Relaxed surfaces of UZr2N3 (P-3m1)

Miller indices refer to the conventional cell with roughly a = 3.3 Å, c = 8.1 Å. A slab's termination, or an adsorbate's site, needn't be the most stable one. Unless it was free, the lattice is the bulk crystal's, which may come from another functional.

A (01-12) slab (15 N, 5 U and 10 Zr atoms, net moment 11.1 μB), relaxed in r2SCAN:
30
Lattice="3.268 0 0 0 10.0967 0 0 0 25.0181" pbc="T T F"
N 1.634 1.868 7.726
N 1.634 5.049 7.835
Zr 0 3.4 7.907
N 1.634 8.208 7.86
U 0 10.068 7.886
Zr 0 6.651 7.997
N 0 3.416 10.043
N 0 6.624 10.14
U 1.634 1.57 10.186
Zr 1.634 4.971 10.181
Zr 1.634 8.309 10.186
N 0 9.839 10.272
N 1.634 5.027 12.426
U 0 3.173 12.509
Zr 0 6.592 12.478
N 1.634 8.222 12.509
Zr 0 9.851 12.54
N 1.634 1.319 12.592
N 0 6.604 14.746
Zr 1.634 1.375 14.837
U 1.634 4.777 14.832
Zr 1.634 8.134 14.832
N 0 9.819 14.878
N 0 2.93 14.975
Zr 0 9.792 17.021
Zr 0 2.946 17.111
U 0 6.375 17.132
N 1.634 1.298 17.183
N 1.634 8.235 17.158
N 1.634 4.478 17.292

A (01-12) slab with N4U2 beyond the crystal's formula (28 N, 10 U and 16 Zr atoms, net moment 19.9 μB), relaxed in r2SCAN:
54
Lattice="3.268 0 0 0 20.1934 0 0 0 27.3617" pbc="T T F"
U 0 19.814 7.743
N 1.634 0.999 7.941
N 1.634 18.484 8.041
U 1.634 1.682 10.06
N 0 3.551 10.068
N 0 13.509 10.117
N 0 19.874 10.133
Zr 1.634 5.068 10.218
N 0 6.689 10.162
N 0 9.837 10.231
U 1.634 11.665 10.241
Zr 1.634 18.201 10.162
Zr 1.634 8.271 10.348
Zr 1.634 15.047 10.302
N 0 16.648 10.276
N 1.634 5.015 12.33
N 1.634 15.105 12.431
N 1.634 1.296 12.518
U 0 3.145 12.467
Zr 0 6.585 12.526
N 1.634 8.224 12.465
N 1.634 18.312 12.509
Zr 0 19.956 12.459
Zr 0 9.896 12.574
N 1.634 11.439 12.562
U 0 13.27 12.595
Zr 0 16.686 12.57
Zr 1.634 1.344 14.792
U 1.634 4.76 14.766
N 0 6.591 14.799
Zr 1.634 8.134 14.787
Zr 1.634 11.445 14.835
N 0 16.734 14.843
N 0 2.925 14.93
N 0 9.806 14.897
U 1.634 14.885 14.895
Zr 1.634 18.267 14.902
N 0 19.911 14.852
N 0 13.015 15.032
Zr 0 9.759 17.014
N 1.634 1.381 17.085
Zr 0 2.982 17.06
U 0 6.364 17.121
N 1.634 8.192 17.131
Zr 0 12.962 17.144
N 1.634 4.521 17.245
N 1.634 11.341 17.199
N 1.634 18.349 17.229
Zr 0 20.022 17.199
N 1.634 14.479 17.294
U 0 16.348 17.302
N 0 19.739 19.321
N 0 17.031 19.42
U 1.634 18.409 19.619

A (01-12) slab with N4U2 beyond the crystal's formula (28 N, 10 U and 16 Zr atoms, net moment 20 μB), relaxed in r2SCAN:
54
Lattice="3.268 0 0 0 20.1934 0 0 0 25.0181" pbc="T T F"
U 0 19.841 7.672
U 0 10.112 7.823
N 1.634 11.887 7.805
N 1.634 1.011 7.913
N 1.634 15.05 7.874
N 1.634 18.166 7.924
N 1.634 8.745 8.001
Zr 0 13.473 7.987
Zr 0 16.577 8.079
U 1.634 1.67 10.029
N 0 3.517 10.052
Zr 1.634 8.205 10.082
N 0 13.481 10.12
N 0 19.939 10.097
Zr 1.634 5.038 10.215
N 0 6.637 10.201
N 0 9.802 10.192
N 0 16.68 10.226
Zr 1.634 18.331 10.249
U 1.634 11.665 10.269
Zr 1.634 15.046 10.266
N 1.634 5.04 12.33
N 1.634 1.345 12.479
U 0 3.172 12.458
Zr 0 6.615 12.515
N 1.634 8.222 12.509
Zr 0 9.828 12.503
N 1.634 15.099 12.539
Zr 0 16.658 12.548
N 1.634 18.318 12.509
Zr 0 19.979 12.471
U 0 13.271 12.56
N 1.634 11.404 12.688
U 1.634 4.778 14.749
Zr 1.634 1.398 14.752
N 0 6.641 14.826
N 0 9.806 14.818
Zr 1.634 11.405 14.803
Zr 1.634 18.306 14.769
N 0 19.956 14.792
N 0 2.962 14.898
Zr 1.634 8.238 14.936
N 0 16.697 14.921
N 0 12.926 14.966
U 1.634 14.773 14.989
Zr 0 20.059 16.939
Zr 0 2.97 17.031
N 1.634 7.698 17.017
N 1.634 1.393 17.144
N 1.634 15.432 17.105
N 1.634 18.471 17.094
N 1.634 4.556 17.213
U 0 6.332 17.195
U 0 16.795 17.346
